Relaxed structures from a DFT study of interstitial N in a stack of amorphous Al2O3 between Mo(110) electrodes

They can include metastable forms and reference structures, such as a clean host or a free molecule. Learned potentials proposed many of the starting structures, and made any amorphous part.

A periodic cell (Al66Mo80NO99), relaxed in r2SCAN:
246
Lattice="10.3305 0 0 -0.961 10.8722 0 0.2817 -0.5914 27.2371" pbc="T T T"
Mo 1.232 0.744 0.018
Mo 8.715 4.202 0.018
Mo 0.797 6.167 0.042
Mo 8.522 6.869 0.048
Mo 3.174 8.224 -0.001
Mo 5.445 10.567 0.034
Mo 8.913 1.432 0.052
Mo 3.619 2.833 0.059
Mo 6.076 4.979 0.085
Mo 2.453 1.825 2.149
Mo 6.996 8.654 2.119
Mo 4.346 9.336 2.147
Mo 1.737 9.979 2.13
Mo 7.745 0.507 2.183
Mo 5.077 1.182 2.174
Mo -0.169 2.522 2.186
Mo 7.49 3.183 2.193
Mo 4.852 3.891 2.155
Mo 2.224 4.542 2.173
Mo -0.391 5.191 2.184
Mo 7.269 5.946 2.196
Mo 4.597 6.605 2.188
Mo 1.958 7.24 2.164
Mo -0.668 7.935 2.193
Mo -0.892 10.657 2.187
Mo 3.892 0.142 4.391
Mo 1.275 0.8 4.396
Mo 8.935 1.489 4.418
Mo 6.291 2.18 4.393
Mo 3.649 2.849 4.401
Mo 1.01 3.504 4.375
Mo 8.687 4.219 4.417
Mo 6.055 4.888 4.41
Mo 3.4 5.548 4.377
Mo 0.766 6.243 4.387
Mo 8.432 6.954 4.38
Mo 5.795 7.622 4.385
Mo 3.157 8.304 4.391
Mo 0.544 8.957 4.406
Mo 8.209 9.663 4.405
Mo 5.581 10.316 4.403
Mo 4.573 6.599 6.548
Mo 7.752 0.53 6.635
Mo 5.128 1.115 6.623
Mo -0.157 2.542 6.63
Mo 7.526 3.213 6.642
Mo 2.211 4.569 6.607
Mo 9.897 5.233 6.576
Mo 7.192 5.896 6.622
Mo 1.937 7.258 6.634
Mo -0.646 7.973 6.606
Mo 4.335 9.298 6.625
Mo -0.89 10.696 6.608
Mo 2.472 1.834 6.657
Mo 4.862 3.836 6.669
Mo 6.977 8.653 6.686
Mo 1.744 9.971 6.656
Mo 3.278 5.4 8.733
Mo 8.442 6.982 8.665
Mo 5.47 7.416 8.727
Mo 3.904 0.106 8.824
Mo 9.14 1.577 8.794
Mo 3.718 2.76 8.8
Mo 8.754 4.306 8.825
Mo 0.481 9.023 8.831
Mo 1.427 0.783 8.926
Mo 6.263 2.095 8.936
Mo 0.934 3.686 8.869
Mo 5.931 4.873 8.856
Mo 0.623 6.324 8.922
Mo 3.04 8.103 8.851
N 7.023 8.581 8.88
Mo 8.442 9.917 8.862
Mo 5.654 10.354 8.896
O 7.188 3.712 9.975
O 2.673 4 10.23
O 9.789 3.11 10.283
O 1.334 7.723 10.425
O 4.39 7.704 10.755
O 4.004 -0.217 11.044
Al 7.823 0.564 11.037
O 1.21 1.044 11.092
Al 8.537 6.537 11.148
Al 4.429 9.474 11.139
Al 5 1.404 11.164
O 5.449 4.882 11.218
Al -0.808 10.459 11.165
Al 5.366 6.537 11.627
Al 6.854 3.885 11.716
O 3.491 1.976 11.945
O 8.021 2.23 11.943
Al 2.609 3.456 11.904
Al 2.57 0.348 12.013
O 7.038 7.05 11.998
Al 9.603 3.235 12.131
O 8.497 4.813 12.083
Al 0.799 7.965 12.123
O 0.481 9.69 12.202
O 9.075 -0.127 12.261
O 9.657 7.03 12.5
O 0.966 3.695 12.566
O 5.927 1.023 12.761
O 4.059 9.38 12.926
O 4.963 6.893 13.341
O 6.296 3.51 13.392
O 3.272 4.147 13.424
O 1.887 7.546 13.539
Al 9.028 5.666 13.604
Al 7.417 2.11 13.658
Al 6.696 7.331 13.741
Al 4.85 0.106 13.81
O 3.043 0.203 13.763
Al 3.645 7.959 13.827
O 9.01 3.119 14.003
Al 7.957 10.327 13.961
O 7.07 8.9 14.197
Al 4.783 3.726 14.302
Al 1.629 4.285 14.256
O 0.182 5.483 14.465
O 7.64 6.078 14.6
O 7.839 0.718 14.708
O 10.47 -0.303 14.89
Al 1.927 -0.142 15.088
Al 1.231 6.79 15.092
O 4.622 2.235 15.203
O 1.041 3.054 15.309
O 4.451 10.416 15.342
O 5.206 5.098 15.367
O 2.441 5.553 15.414
O 3.829 7.852 15.585
Al 9.592 3.313 15.745
O 1.698 9.321 15.877
Al 6.974 -0.094 16.13
Al 3.966 6.13 16.06
Al 6.826 5.321 16.201
O 2.1 1.103 16.311
O 7.91 3.822 16.305
Al 9.893 -0.044 16.588
Al 3.764 1.626 16.582
Al 3.555 9.444 16.635
O 0.484 7.079 16.683
O 7.486 9.863 16.676
O 9.773 1.729 16.895
Al 1.385 2.664 17.116
O 6.733 6.852 17.12
O 0.231 4.146 17.247
O 6.839 1.223 17.313
Al 0.873 8.666 17.395
O 4.291 0.268 17.535
O 5.228 9.517 17.56
O -0.272 10.002 17.589
O 3.155 2.89 17.711
Al 6.963 2.944 17.694
O 5.988 4.384 17.72
Al 6.744 8.507 17.652
O 4.046 6.222 17.757
Al 0.432 5.724 17.916
O 2.631 8.674 18.093
Al 5.741 0.302 18.635
Al 9.523 1.916 18.685
O 8.288 3.15 18.938
Al 5.332 5.567 18.87
O 1.756 6.189 19.004
Al 3.267 7.204 19.016
O 0.857 2.329 19.071
O 9.381 0.262 19.195
O 5.585 2.167 19.239
O 9.555 5.94 19.173
O 0.375 8.431 19.195
Al 4 2.97 19.268
O 7.368 8.567 19.327
Al -0.547 9.942 19.445
Al 2.21 9.652 19.645
Al 8.402 4.764 19.698
O 4.961 7.186 19.77
O 3.991 4.626 19.852
O 3.766 10.303 19.943
O 1.893 -0.062 20.031
O 6.938 0.288 20.054
O 6.735 5.29 20.075
Al 0.808 7.027 20.309
Al 7.412 10.142 20.386
Al 1.591 1.615 20.513
Al 6.462 7.63 20.647
O 2.371 8.158 20.589
O 3.26 2.132 20.678
Al 6.521 1.874 20.896
O 9.053 9.839 21.158
O 9.122 4.585 21.354
Al 3.228 5.039 21.418
Al 4.744 10.086 21.399
O 8.121 2.025 21.507
O 6.295 9.188 21.479
O 5.65 3.305 21.621
O -0.353 7.462 21.622
O 1.912 6.139 21.678
Al 6.176 4.994 21.926
O 0.581 2.044 21.96
O 7.287 6.63 21.988
Al 9.354 2.985 22.118
O 4.608 5.863 22.146
O 5.412 0.864 22.155
Al 4.201 2.436 22.249
Al 8.998 6.153 22.164
Al 2.639 7.724 22.366
O 3.901 8.97 22.498
O 2.936 3.742 22.571
Al -0.453 9.07 22.588
O 1.377 -0.278 23.431
O 1.217 8.312 23.482
O 8.394 8.883 23.642
Al 0.679 1.32 23.659
O 9.262 3.499 23.798
O 6.158 4.733 23.772
O 8.928 6.157 23.904
O 4.375 2.181 24.017
Al 4.773 5.989 23.961
O 5.839 7.423 24.019
O 5.748 10.242 23.981
Al 5.487 0.719 24.075
O 9.29 0.954 24.051
O 3.313 7.145 24.072
Al 7.586 7.326 24.135
Al 4.606 8.791 24.197
Al 7.48 10.287 24.236
Al 2.365 3.944 24.266
O 1.157 5.303 24.439
O 6.716 1.973 24.705
O 1.471 2.491 24.711
Al 1.506 9.821 24.712
O 3.306 10.256 24.689
Al 5.468 3.425 24.857
O 3.891 4.669 24.904
Al 9.739 4.88 24.91
Al 1.657 7.026 24.874
Al 8.459 2.361 24.964
O 7.732 7.447 25.938
O 4.916 8.478 26.02
O 7.493 10.169 25.994
Mo 4.132 -0.349 27.086
Mo 1.253 2.823 27.055
Mo 3.73 5 27.112
Mo 0.851 8.397 27.129
Mo 6.543 1.716 27.153
Mo 6.074 7.052 27.194
Mo 8.572 8.957 27.22
